Relaxed structures: I4/mmm Ba2SnO4(001) on P-3m1 Ba5Ta4O15(0001)

5 cells of Ba2SnO4(001) on 3 of Ba5Ta4O15(0001), with [1-10] along [11-20]; the film is strained by +2.5% and −1.4% in the plane and −0.1% along its normal. The learned potential PET-MAD placed the film on the substrate, for up to three pairs of terminations. DFT then relaxed up to 6 Å on each side of the interface, with the rest of the substrate held and the rest of the film rigid, and the same atoms of each slab alone.

The interface (60 Ba, 150 O, 15 Sn and 24 Ta atoms), relaxed in r2SCAN+rVV10:
249
Lattice="5.779 0 0 -2.8895 15.0143 0 0 0 56" pbc="T T F"
Ba 0.001 3.341 7.329
Ba 2.891 8.345 7.329
Ba 0.001 13.35 7.329
O 1.406 0.821 7.641
O 4.361 0.809 7.645
O 2.891 3.374 7.648
O 1.471 5.813 7.645
O 4.295 5.826 7.641
O 0.001 8.378 7.648
O -1.418 10.818 7.645
O 1.406 10.831 7.641
O 2.891 13.383 7.648
Ta 5.777 0.002 8.491
Ta 2.888 5.006 8.491
Ta -0.002 10.011 8.491
Ba 2.888 1.669 9.659
Ba -0.002 6.674 9.659
Ba 2.888 11.678 9.659
O -0.001 1.703 9.962
O 1.416 4.152 9.961
O 4.365 4.154 9.959
O 2.888 6.708 9.962
O -1.474 9.156 9.961
O 1.476 9.159 9.959
O -0.001 11.712 9.962
O -1.414 14.163 9.959
O 1.416 14.161 9.961
Ta 0 3.337 11.005
Ta 2.889 8.342 11.005
Ta 0 13.347 11.005
Ba 0 0 12.229
O 2.889 0 12.229
O 1.445 2.502 12.229
O 4.334 2.502 12.229
O 0 5.005 12.229
Ba 2.889 5.005 12.229
O -1.445 7.507 12.229
O 1.445 7.507 12.229
Ba 0 10.009 12.229
O 2.889 10.009 12.229
O -1.445 12.512 12.229
O 1.445 12.512 12.229
Ta 2.889 1.668 13.453
Ta 0 6.673 13.453
Ta 2.889 11.678 13.453
O 1.459 0.842 14.482
O 4.32 0.842 14.482
O 2.889 3.32 14.482
O 1.431 5.847 14.482
O 4.348 5.847 14.482
O 0 8.325 14.482
O -1.459 10.852 14.482
O 1.459 10.852 14.482
O 2.889 13.33 14.482
Ba 0 3.337 14.727
Ba 2.889 8.341 14.727
Ba 0 13.346 14.727
Ta 0 0 15.931
Ta 2.889 5.005 15.931
Ta 0 10.009 15.931
O 0 1.644 16.787
O 1.466 4.183 16.787
O 4.313 4.183 16.787
O 2.889 6.649 16.787
O -1.424 9.187 16.787
O 1.424 9.187 16.787
O 0 11.654 16.787
O -1.466 14.192 16.787
O 1.466 14.192 16.787
Ba 2.889 1.668 17.316
Ba 0 6.673 17.316
Ba 2.889 11.678 17.316
Ba 0 3.337 18.925
Ba 2.889 8.341 18.925
Ba 0 13.346 18.925
O 1.424 0.822 19.454
O 4.355 0.822 19.454
O 2.89 3.361 19.454
O 1.466 5.827 19.454
O 4.313 5.827 19.454
O 0 8.365 19.454
O -1.424 10.832 19.454
O 1.424 10.832 19.454
O 2.889 13.37 19.454
Ta 0 0 20.311
Ta 2.889 5.005 20.311
Ta 0 10.009 20.311
Ba 2.889 1.668 21.515
Ba 0 6.673 21.515
Ba 2.889 11.678 21.515
O 0 1.685 21.759
O 1.431 4.162 21.759
O 4.348 4.162 21.759
O 2.89 6.689 21.759
O -1.459 9.167 21.759
O 1.459 9.167 21.759
O 0 11.694 21.759
O -1.431 14.172 21.759
O 1.431 14.172 21.759
Ta 0 3.337 22.788
Ta 2.889 8.341 22.788
Ta 0 13.346 22.788
Ba 0 0 24.012
O 2.889 0 24.012
O 1.445 2.502 24.012
O 4.334 2.502 24.012
O 0 5.005 24.012
Ba 2.889 5.005 24.012
O -1.445 7.507 24.012
O 1.445 7.507 24.012
Ba 0 10.009 24.012
O 2.889 10.009 24.012
O -1.445 12.512 24.012
O 1.445 12.512 24.012
Ta 2.86 1.664 25.231
Ta 0.015 6.674 25.232
Ta 2.901 11.679 25.228
O 1.446 5.828 26.235
O 1.44 10.852 26.201
O 4.307 0.849 26.256
O 1.455 0.866 26.287
O 2.841 3.312 26.275
O 4.385 5.86 26.319
O 0.069 8.31 26.278
O -1.488 10.864 26.312
O 2.895 13.323 26.263
Ba -0.097 3.322 26.565
Ba 2.989 8.334 26.569
Ba -0.005 13.343 26.551
Ta 2.764 4.988 27.725
Ta 0.216 9.993 27.736
Ta 2.792 15.011 27.737
O 1.704 9.353 28.532
O 1.431 14.132 28.526
O -0.116 1.616 28.645
O 4.115 4.091 28.627
O 1.316 4.272 28.607
O 2.836 6.596 28.627
O 0.125 11.623 28.598
O -1.532 14.244 28.631
O -1.162 9.118 28.66
Ba 3.292 11.681 28.885
Ba 2.635 1.7 28.969
Ba -0.253 6.568 28.98
O 1.784 2.472 31.299
Ba 4.85 2.822 31.262
O -1.109 5.878 31.319
O -1.597 11.707 31.312
Ba 1.885 5.706 31.425
O 1.415 8.497 31.417
Ba -1.502 8.78 31.436
O 1.418 14.781 31.412
Ba 1.18 11.771 31.471
Ba -1.469 14.616 31.486
O 3.174 4.147 33.212
O 0.291 4.23 33.202
O -0.028 10.202 33.329
O 2.86 10.208 33.342
O 0.118 1.235 33.384
Sn 1.674 2.674 33.361
Sn 4.562 5.693 33.386
O 3.03 7.156 33.422
Sn 1.479 8.668 33.41
Sn -1.501 11.689 33.404
O -0.02 13.173 33.37
O 2.878 13.19 33.38
Sn 1.495 14.743 33.41
O 2.959 1.147 33.623
O 0.113 7.184 33.639
Ba 4.505 2.716 35.31
Ba 1.62 5.637 35.332
Ba -1.393 8.713 35.336
Ba 1.454 11.694 35.33
Ba -1.393 14.679 35.34
O 1.582 2.839 35.424
O 4.478 5.517 35.441
O 1.544 8.787 35.461
O -1.451 11.67 35.457
O 1.555 14.636 35.464
O 4.428 2.681 37.945
O 1.538 5.684 37.945
O -1.351 8.687 37.945
O 1.538 11.69 37.945
O -1.351 14.692 37.945
Ba 1.54 2.684 38.073
Ba 4.429 5.686 38.073
Ba 1.539 8.689 38.073
Ba -1.35 11.692 38.073
Ba 1.539 14.695 38.073
O 0.095 1.179 40.012
O 2.984 1.179 40.013
Sn 4.429 2.68 40.012
O 0.094 4.182 40.013
O 2.984 4.182 40.012
Sn 1.54 5.683 40.012
O 0.095 7.185 40.012
O 2.984 7.184 40.013
Sn -1.35 8.686 40.012
O 0.095 10.187 40.013
O 2.984 10.188 40.012
Sn 1.54 11.689 40.012
O 0.095 13.191 40.012
O 2.984 13.19 40.013
Sn -1.35 14.692 40.012
Ba 1.54 2.683 41.951
Ba 4.429 5.686 41.951
Ba 1.54 8.689 41.951
Ba -1.35 11.692 41.951
Ba 1.54 14.695 41.951
O 4.428 2.682 42.081
O 1.539 5.685 42.081
O -1.351 8.688 42.081
O 1.539 11.691 42.081
O -1.351 14.693 42.081
O 1.54 2.684 44.566
O 4.43 5.687 44.566
O 1.54 8.69 44.566
O -1.349 11.693 44.566
O 1.54 14.696 44.566
Ba 4.427 2.683 44.694
Ba 1.537 5.686 44.694
Ba -1.352 8.689 44.694
Ba 1.537 11.692 44.694
Ba -1.352 14.695 44.694
O 0.095 1.182 46.627
O 2.983 1.181 46.625
Sn 1.539 2.683 46.629
O 0.093 4.184 46.625
O 2.984 4.184 46.627
Sn 4.428 5.686 46.629
O 0.095 7.187 46.627
O 2.983 7.186 46.625
Sn 1.539 8.688 46.629
O 0.093 10.189 46.625
O 2.984 10.19 46.627
Sn -1.351 11.691 46.629
O 0.095 13.193 46.627
O 2.983 13.192 46.625
Sn 1.539 14.694 46.629
Ba 4.432 2.684 48.559
Ba 1.543 5.687 48.559
Ba -1.347 8.69 48.559
Ba 1.543 11.693 48.559
Ba -1.347 14.696 48.559
O 1.54 2.682 48.664
O 4.43 5.684 48.664
O 1.54 8.687 48.664
O -1.349 11.69 48.664
O 1.54 14.693 48.664

The strained slab of I4/mmm Ba2SnO4(001) alone (30 Ba, 60 O and 15 Sn atoms), relaxed in r2SCAN+rVV10:
105
Lattice="5.779 0 0 -2.8895 15.0143 0 0 0 30.72" pbc="T T F"
O 1.542 2.676 6.703
O 4.431 5.685 6.701
O 1.541 8.691 6.703
O -1.347 11.682 6.701
O 1.541 14.701 6.702
Ba 4.431 2.685 6.822
Ba 1.542 5.692 6.821
Ba -1.348 8.696 6.822
Ba 1.541 11.693 6.821
Ba -1.348 14.704 6.822
O 0.097 1.183 8.744
O 2.986 1.183 8.744
Sn 1.542 2.684 8.737
O 0.097 4.186 8.738
O 2.986 4.186 8.738
Sn 4.431 5.687 8.735
O 0.097 7.189 8.739
O 2.986 7.189 8.739
Sn 1.542 8.69 8.737
O 0.097 10.192 8.743
O 2.986 10.191 8.743
Sn -1.348 11.693 8.735
O 0.097 13.195 8.736
O 2.986 13.194 8.735
Sn 1.542 14.696 8.736
Ba 4.431 2.685 10.68
Ba 1.542 5.687 10.68
Ba -1.348 8.689 10.68
Ba 1.542 11.694 10.68
Ba -1.348 14.694 10.68
O 1.541 2.687 10.803
O 4.431 5.686 10.8
O 1.542 8.687 10.803
O -1.348 11.697 10.801
O 1.542 14.691 10.801
O 4.43 2.682 13.294
O 1.541 5.685 13.294
O -1.349 8.687 13.294
O 1.541 11.69 13.294
O -1.349 14.693 13.294
Ba 1.542 2.684 13.421
Ba 4.431 5.687 13.421
Ba 1.542 8.69 13.421
Ba -1.348 11.693 13.421
Ba 1.542 14.696 13.421
O 0.097 1.18 15.36
O 2.986 1.179 15.361
Sn 4.431 2.681 15.361
O 0.097 4.182 15.361
O 2.986 4.183 15.36
Sn 1.542 5.684 15.361
O 0.097 7.186 15.36
O 2.986 7.185 15.361
Sn -1.348 8.687 15.361
O 0.097 10.188 15.361
O 2.986 10.188 15.36
Sn 1.542 11.69 15.361
O 0.097 13.191 15.36
O 2.986 13.191 15.361
Sn -1.348 14.693 15.361
Ba 1.542 2.684 17.299
Ba 4.431 5.687 17.299
Ba 1.542 8.69 17.299
Ba -1.348 11.693 17.299
Ba 1.542 14.695 17.299
O 4.43 2.683 17.429
O 1.541 5.686 17.429
O -1.349 8.688 17.429
O 1.541 11.691 17.429
O -1.349 14.694 17.429
O 1.542 2.685 19.914
O 4.432 5.688 19.914
O 1.542 8.691 19.914
O -1.347 11.694 19.914
O 1.542 14.697 19.914
Ba 4.429 2.684 20.043
Ba 1.539 5.687 20.043
Ba -1.35 8.69 20.043
Ba 1.539 11.692 20.043
Ba -1.35 14.695 20.043
O 0.097 1.182 21.975
O 2.985 1.181 21.974
Sn 1.541 2.683 21.977
O 0.096 4.184 21.974
O 2.986 4.185 21.975
Sn 4.43 5.686 21.977
O 0.097 7.188 21.975
O 2.985 7.187 21.974
Sn 1.541 8.689 21.977
O 0.096 10.19 21.974
O 2.986 10.191 21.975
Sn -1.349 11.692 21.977
O 0.097 13.194 21.975
O 2.985 13.193 21.974
Sn 1.541 14.695 21.977
Ba 4.434 2.685 23.907
Ba 1.545 5.688 23.907
Ba -1.345 8.691 23.907
Ba 1.545 11.694 23.907
Ba -1.345 14.696 23.907
O 1.542 2.682 24.012
O 4.432 5.685 24.012
O 1.542 8.688 24.012
O -1.347 11.691 24.012
O 1.542 14.694 24.012
